Relaxed structures: amorphous Al41Y38Hf21 oxide

A learned potential made each cell by melting and quenching, and DFT then relaxed it at 0 K.

A cell of the glass, with its volume free (Al16Hf8O61Y14), relaxed in r2SCAN+rVV10:
99
Lattice="10.7582 0 0 0 10.7582 0 0 0 10.7582" pbc="T T T"
O 0.046 5.007 0.098
O 3.891 4.43 0.377
O 6.778 4.657 0.429
O 3.024 7.399 0.428
Y 4.814 8.853 0.445
O 0.272 7.919 0.513
O 0.375 10.737 0.536
O 8.733 6.906 0.734
Y 9.098 9.104 0.719
O 3.458 10.576 0.66
Al 2.014 0.743 1.147
Al 10.379 6.288 1.239
Hf 10.111 1.644 1.409
O 5.787 6.915 1.515
O 1.309 2.429 1.695
O 9.002 3.274 1.735
O 8.553 0.317 1.776
O 5.613 2.422 1.767
O 6.478 9.516 2.05
Y 1.896 8.007 2.166
Y 5.219 4.679 2.309
O 1.085 6.072 2.288
Hf 6.469 0.77 2.386
O 4.004 8.737 2.74
O 2.072 0.009 2.839
O 9.425 5.803 2.911
O 9.519 8.732 2.961
Al 8.665 4.199 3.217
Y 1.132 4.134 3.349
Hf 5.904 8.028 3.327
O 10.512 1.016 3.38
O 3.253 4.574 3.492
Al 3.568 10.183 3.639
O 4.919 0.489 3.657
O 6.99 4.379 3.653
Al 9.277 7.23 3.928
O 4.968 6.355 3.984
Hf 9.111 10.489 3.95
O 7.482 1.01 4.051
O 9.845 3.494 4.291
Al 1.192 0.495 4.4
O 2.28 7.416 4.431
O 7.601 7.452 4.486
Al 3.319 5.965 4.573
O 5.66 8.988 5.122
O 2.585 10.077 5.13
O 0.009 10.107 5.207
O 1.529 1.962 5.326
O 10.386 7.415 5.314
O 1.217 4.842 5.476
Y 6.314 5.442 5.468
Y 6.015 0.348 5.64
Hf 1.34 8.572 5.809
O 8.183 10.018 5.773
O 4.379 2.066 6.174
Al 7.19 8.458 6.246
Y 10.478 3.191 6.255
O 8.643 5.428 6.281
O 3.832 5.657 6.268
Al 2.67 2.018 6.703
Al 9.648 6.785 6.84
O 6.384 7.006 6.863
Hf 2.02 5.38 7.194
O 2.372 7.595 7.208
Al 9.427 9.934 7.207
O 9.872 1.089 7.264
O 6.891 1.562 7.259
O 6.274 4.184 7.32
O 8.725 8.212 7.277
Al 5.498 2.635 7.392
Y 4.581 7.817 7.612
O 6.141 9.542 7.56
O 1.788 3.348 7.703
Al 7.905 4.709 7.689
O 2.447 0.646 7.783
O 0.237 6.274 7.843
O 0.311 9.358 7.901
O 9.002 3.38 7.973
Al 8.366 1.667 8.273
O 4.511 2.303 8.793
O 8.545 10.578 8.818
Y 0.541 0.663 8.987
O 8.072 5.691 9.078
O 3.518 9.163 9.137
Al 6.891 9.993 9.093
O 2.489 5.672 9.214
Y 1.404 7.779 9.308
Hf 3.741 0.414 9.386
O 5.112 6.799 9.584
O 7.657 2.235 9.828
O 5.689 0.129 10.053
O 2.261 1.542 10.231
O 10.439 2.34 10.207
O 7.118 8.656 10.234
Y 1.708 3.691 10.329
Y 8.918 4.004 10.345
Al 3.757 6.008 10.393
Y 5.741 2.879 10.476
Hf 7.002 6.576 10.54

A cell of the glass, with its volume free (Al15Hf8O61Y15), relaxed in r2SCAN+rVV10:
99
Lattice="10.7048 0 0 0 10.7048 0 0 0 10.7048" pbc="T T T"
O 4.681 0.812 0.111
Y 4.827 3.253 0.214
O 10.2 0.09 0.566
Al 8.609 9.635 0.598
O 6.92 8.569 0.806
Al 10.57 1.846 0.922
O 1.708 1.955 0.872
O 8.876 2.366 0.977
O 5.337 5.414 1.029
Y 2.75 10.644 1.016
Al 9.185 5.378 1.299
Y 3.597 6.749 1.336
O 4.205 8.866 1.336
Hf 5.833 10.306 1.316
O 7.692 6.321 1.353
O 10.43 6.58 1.749
O 3.553 3.393 2.092
O 6.272 3.145 2.16
O 8.934 8.99 2.269
O 7.271 0.649 2.428
Al 7.867 2.369 2.404
Al 1.876 2.976 2.427
Al 7.489 7.934 2.436
O 4.381 0.377 2.619
O 8.565 4.315 2.606
O 0.204 2.081 2.769
O 0.959 4.453 2.787
Hf 6.349 5.177 2.781
O 2.345 7.538 2.854
O 1.809 10.38 3.115
O 4.774 6.524 3.332
O 6.288 9.14 3.309
Hf 0.84 6.418 3.431
Y 4.73 2.336 3.613
O 7.475 6.696 3.744
Y 3.919 9.006 3.708
Y 10.388 9.773 3.735
Hf 10.04 3.61 3.91
Al 7.161 10.546 4.015
O 8.525 2.301 4.119
O 2.379 2.513 4.335
Al 2.018 0.762 4.492
O 5.447 4.306 4.466
O 10.021 5.603 4.575
O 0.367 8.002 4.716
O 6.169 1.027 4.85
O 8.619 10.277 4.947
O 2.105 5.519 5.064
Al 8.523 6.319 5.072
O 3.512 0.22 5.198
Hf 4.19 5.776 5.173
O 0.602 0.427 5.524
O 3.675 7.768 5.621
O 10.586 3.238 5.817
Al 4.99 0.581 6.04
Y 8.946 1.436 6.158
Hf 1.872 3.564 6.247
O 7.906 5.11 6.193
O 8.268 7.602 6.244
O 5.543 6.313 6.634
Y 1.337 7.279 6.582
O 5.507 9.794 6.708
O 3.708 4.371 6.783
Al 1.157 0.256 7.239
Al 7.223 6.493 7.195
O 5.063 1.804 7.252
O 1.938 9.384 7.349
Hf 4.783 8.128 7.374
O 1.738 1.939 7.519
Y 6.164 3.754 7.633
O 8.411 2.936 7.676
O 1.253 4.853 7.701
O 7.784 0.318 7.827
Y 8.689 9.028 7.812
Y 9.62 4.718 8.029
O 10.414 7.063 8.029
O 3.005 7.236 8.232
O 10.377 10.588 8.161
O 6.667 7.896 8.334
O 7.586 5.492 8.621
Y 5.743 0.394 8.826
Hf 3.044 5.142 8.807
Al 2.612 9.021 8.94
O 4.32 9.293 9.055
O 4.992 5.097 9.22
O 1.881 0.281 9.523
Al 1.694 2.092 9.462
O 6.398 2.587 9.505
Y 8.483 1.783 9.555
O 3 3.266 9.564
O 10.683 2.395 9.788
Al 0.228 10.046 9.822
O 9.491 8.785 9.981
Y 6.58 6.557 10.187
Y 0.252 6.907 10.235
O 9.641 5.136 10.323
O 1.502 8.777 10.307
O 7.372 0.044 10.535
O 2.266 5.933 10.492

A cell of the glass, with its volume free (Al16Hf8O61Y14), relaxed in r2SCAN+rVV10:
99
Lattice="10.8561 0 0 0 10.8561 0 0 0 10.8561" pbc="T T T"
O 1.073 4.914 0.134
Y 1.136 2.746 0.177
Y 3.819 10.524 0.259
O 3.928 5.391 0.365
Al 4.468 3.678 0.477
Hf 7.511 4.116 0.536
O 9.286 5.195 0.476
Al 10.242 8.907 0.713
O 5.87 10.48 1.112
O 4.572 1.951 1.228
Al 10.804 5.686 1.234
O 6.421 7.561 1.274
Y 4.263 7.247 1.431
O 0.056 7.41 1.425
O 2.883 8.916 1.387
O 8.667 9.503 1.355
O 2.248 0.875 1.584
O 5.848 4.051 1.716
Y 6.685 1.438 1.761
O 10.671 2.021 1.752
O 2.572 3.458 2.16
O 0.194 9.909 2.168
O 8.073 3.227 2.325
Al 0.711 0.677 2.39
Al 3.339 1.934 2.468
Al 6.897 7.139 2.838
O 0.131 4.932 2.896
O 7.997 5.806 2.961
O 2.673 6.296 2.962
Al 1.895 4.739 3.116
Y 1.683 8.404 3.169
O 5.493 6.193 3.346
Y 9.146 9.675 3.444
Y 9.769 2.853 3.598
Hf 6.619 4.291 3.623
O 6.141 2.151 3.807
O 3.97 8.272 3.86
O 7.491 8.296 4.014
O 0.829 1.092 4.127
O 3.611 1.303 4.125
O 8.979 0.854 4.182
O 10.545 8.242 4.338
Y 9.537 6.346 4.496
Hf 3.919 6.325 4.697
O 2.371 4.464 4.798
Al 5.225 1.188 4.909
O 8.236 4.069 4.863
Al 2.216 0.751 5.118
O 5.115 4.553 5.109
O 2.349 9.863 5.171
Al 4.141 9.185 5.385
O 5.537 10.361 5.397
O 2.373 7.213 5.729
O 10.538 2.758 5.994
O 10.686 5.223 5.974
O 5.113 7.612 6.035
Hf 7.071 8.297 6.022
Y 9.865 0.73 6.169
O 8.258 6.827 6.31
Hf 1.465 3.702 6.372
O 8.364 9.882 6.43
O 5.21 1.907 6.541
O 2.192 1.679 6.637
Al 5.098 3.698 6.604
Y 8.669 3.967 6.923
Hf 1.765 8.587 6.989
O 3.683 9.45 7.187
O 3.537 3.762 7.444
O 6.527 4.199 7.49
O 0.353 10.305 7.525
Al 10.818 5.918 7.562
O 0.07 7.622 7.58
Y 6.581 0.271 7.665
O 8.412 1.809 7.68
O 6.553 8.807 8.037
O 1.169 4.731 8.052
Hf 4.6 8.026 8.343
Y 9.401 8.984 8.333
Hf 3.524 1.84 8.411
O 9.449 5.39 8.491
O 4.768 6.046 8.529
O 2.571 7.567 8.562
Al 6.01 4.945 8.981
O 4.98 0.717 9.065
Al 0.66 0.114 9.18
O 8.131 10.661 9.324
Al 8.816 1.432 9.434
Y 2.748 5.416 9.41
O 2.289 0.615 9.469
O 10.583 1.59 9.502
Al 8.861 6.163 9.924
O 3.145 3.097 10.017
O 7.207 5.697 9.971
O 5.776 3.637 10.106
O 8.995 7.86 10.138
O 10.851 9.67 10.093
O 4.765 8.627 10.203
O 7.999 2.305 10.704
Y 7.007 9.09 10.767

A cell of the glass, with its volume free (Al15Hf8O61Y15), relaxed in r2SCAN+rVV10:
99
Lattice="10.72 0 0 0 10.72 0 0 0 10.72" pbc="T T T"
O 10.612 7.772 0.019
Y 3.743 0.908 0.293
O 7.044 0.648 0.46
Al 1.567 3.093 0.544
O 5.274 4.474 0.693
Y 9.931 5.85 0.912
O 0.936 10.378 1.149
Y 8.712 2.148 1.242
O 7.676 6.132 1.158
Y 9.451 9.27 1.335
O 2.978 2.682 1.51
Al 6.957 4.46 1.536
O 4.898 7.296 1.505
O 2.419 7.982 1.649
O 4.634 10.09 1.619
O 0.29 2.58 1.681
Al 6.399 10.336 1.747
O 7.378 8.88 1.917
O 6.892 2.791 2.327
O 9.369 0.457 2.447
Al 3.986 8.617 2.422
O 9.056 4.218 2.462
O 0.891 5.19 2.485
Hf 6.602 7.113 2.564
O 10.092 7.518 2.643
Hf 0.617 0.837 2.761
Y 4.115 4.091 2.783
O 6.235 5.137 3.087
Al 10.65 3.907 3.233
Hf 1.673 6.901 3.219
O 6.501 0.218 3.395
O 2.311 0.593 3.817
Al 6.477 1.905 3.808
O 3.254 5.877 3.821
O 5.309 8.561 3.859
O 2.815 8.671 3.954
O 4.91 2.593 4.07
O 10.656 2.319 4.17
O 0.077 9.819 4.19
O 7.815 6.891 4.287
Y 7.954 4.441 4.522
Hf 9.523 8.102 4.513
O 2.506 3.449 4.832
O 7.773 2.312 4.936
O 0.706 7.248 4.933
Al 6.394 9.851 4.865
O 10.317 4.694 4.956
Al 1.715 10.061 4.953
O 8.151 9.544 5.05
Al 4.078 8.471 5.286
Y 3.602 1.537 5.405
Y 9.31 0.72 5.546
O 5.739 0.587 5.794
Hf 0.824 3.036 5.928
Y 3.47 5.134 6.007
O 5.633 5.132 5.96
O 0.824 0.607 6.088
O 3.135 9.893 6.101
Al 0.157 6.155 6.213
O 5.721 8.727 6.24
O 3.449 7.216 6.323
O 9.358 7.132 6.359
Y 7.126 6.795 6.477
O 7.893 4.651 6.834
O 1.174 4.842 6.937
O 4.789 2.772 7.094
O 10.084 2.56 7.221
Al 6.21 4.02 7.239
O 2.278 2.267 7.289
Al 5.893 1.343 7.375
O 0.865 7.176 7.633
O 9.129 10.68 7.628
Y 2.715 8.561 7.928
Al 6.004 8.941 8.025
O 7.082 2.413 8.142
O 7.473 8.032 8.187
Y 0.542 0.931 8.372
O 6.133 10.651 8.418
Al 3.297 2.897 8.605
Y 8.897 3.766 8.618
Y 9.68 8.147 8.571
O 3.156 4.675 8.708
O 5.918 4.846 8.793
O 4.772 8.002 8.761
O 0.788 9.51 8.844
Hf 1.315 5.631 8.93
O 9.889 5.67 9.149
Hf 8.026 0.423 9.265
O 4.698 2.33 9.64
O 9.457 1.762 9.819
O 2.022 2.125 9.825
O 2.463 7.096 9.756
O 3.08 9.966 9.838
Al 5.932 3.557 10.006
Y 4.58 6.335 10.089
O 8.779 9.564 10.068
O 0.942 4.584 10.632
O 7.613 3.673 10.657
Hf 1.637 8.867 10.708

A cell of the glass, with its volume free (Al15Hf8O61Y15), relaxed in r2SCAN+rVV10:
99
Lattice="10.6419 0 0 0 10.6419 0 0 0 10.6419" pbc="T T T"
Y 8.406 1.335 0.171
O 9.364 3.294 0.389
Al 3.499 5.225 0.376
O 10.437 0.343 0.526
Al 8.589 4.852 0.485
O 2.238 6.512 0.458
O 4.632 3.853 0.577
O 2.075 3.9 0.676
O 6.754 2.847 1.05
O 8.593 8.132 0.971
Al 0.603 6.263 1.079
Y 1.908 1.149 1.209
Y 5.513 1.027 1.482
Al 5.987 4.572 1.543
Hf 2.859 8.288 1.641
O 4.732 6.1 1.7
O 7.567 0.104 1.834
O 7.595 5.463 1.838
O 0.673 7.756 2.011
Y 6.737 7.932 2.118
O 4.683 9.236 2.154
Y 9.902 9.438 2.211
Al 1.791 3.909 2.433
O 2.042 9.974 2.428
O 3.632 1.707 2.635
O 0.678 5.252 2.562
O 0.892 2.463 2.807
O 5.75 4.388 3.302
O 2.78 7.097 3.338
O 5.807 1.22 3.621
O 3.053 4.172 3.667
O 8.2 8.797 3.659
O 9.852 0.461 3.86
Y 3.828 10.466 3.948
Al 10.351 2.135 4.032
Y 7.885 4.88 4.002
Hf 4.379 6.005 3.988
Hf 0.813 6.731 3.995
Hf 4.736 2.841 4.12
O 9.409 6.381 4.058
Y 7.592 0.19 4.207
O 6.225 6.898 4.231
O 8.952 3.049 4.45
O 0.042 8.55 4.527
Al 9.065 7.852 5.03
O 5.534 9.906 5.264
O 3.752 1.794 5.536
O 6.331 2.982 5.515
O 1.461 5.582 5.565
O 4.074 7.235 5.559
O 2.585 9.79 5.576
Y 0.527 10.368 5.592
O 0.504 2.068 5.653
O 4.439 4.616 5.789
Y 2.233 3.412 5.907
O 7.807 5.084 6.234
Hf 5.787 8.177 6.197
O 7.885 8.439 6.241
O 7.748 0.782 6.473
O 9.97 6.93 6.54
Al 6.135 4.457 6.581
Y 8.733 2.801 6.784
Y 5.598 1.259 6.911
Al 0.614 5.772 7.177
Al 3.065 9.56 7.204
O 9.852 10.119 7.197
Y 3.514 6.084 7.403
Al 8.716 6.088 7.405
O 5.887 6.203 7.369
Al 8.076 9.885 7.462
O 1.764 4.347 7.784
O 4.149 8.302 7.81
O 6.318 9.581 7.787
O 6.745 3.361 7.922
O 9.843 4.737 7.86
O 3.854 0.288 7.962
O 1.614 6.894 8.14
O 1.582 9.658 8.122
O 4.223 2.779 8.489
O 9.628 1.856 8.7
O 8.166 7.044 8.811
Hf 10.619 0.019 9.032
Al 3.225 1.489 9.095
Al 1.643 8.208 9.262
O 8.553 9.91 9.289
O 1.515 1.559 9.426
Hf 6.17 6.52 9.354
Y 0.349 3.588 9.524
O 4.319 5.705 9.469
Y 4.978 9.687 9.562
O 6.301 1.143 9.744
Hf 5.813 3.109 9.707
O 0.043 8.575 9.839
Al 8.949 8.249 9.927
O 7.008 4.9 10.151
O 2.914 8.863 10.327
O 6.054 8.062 10.519
O 3.813 0.849 10.632
O 10.036 5.733 10.618
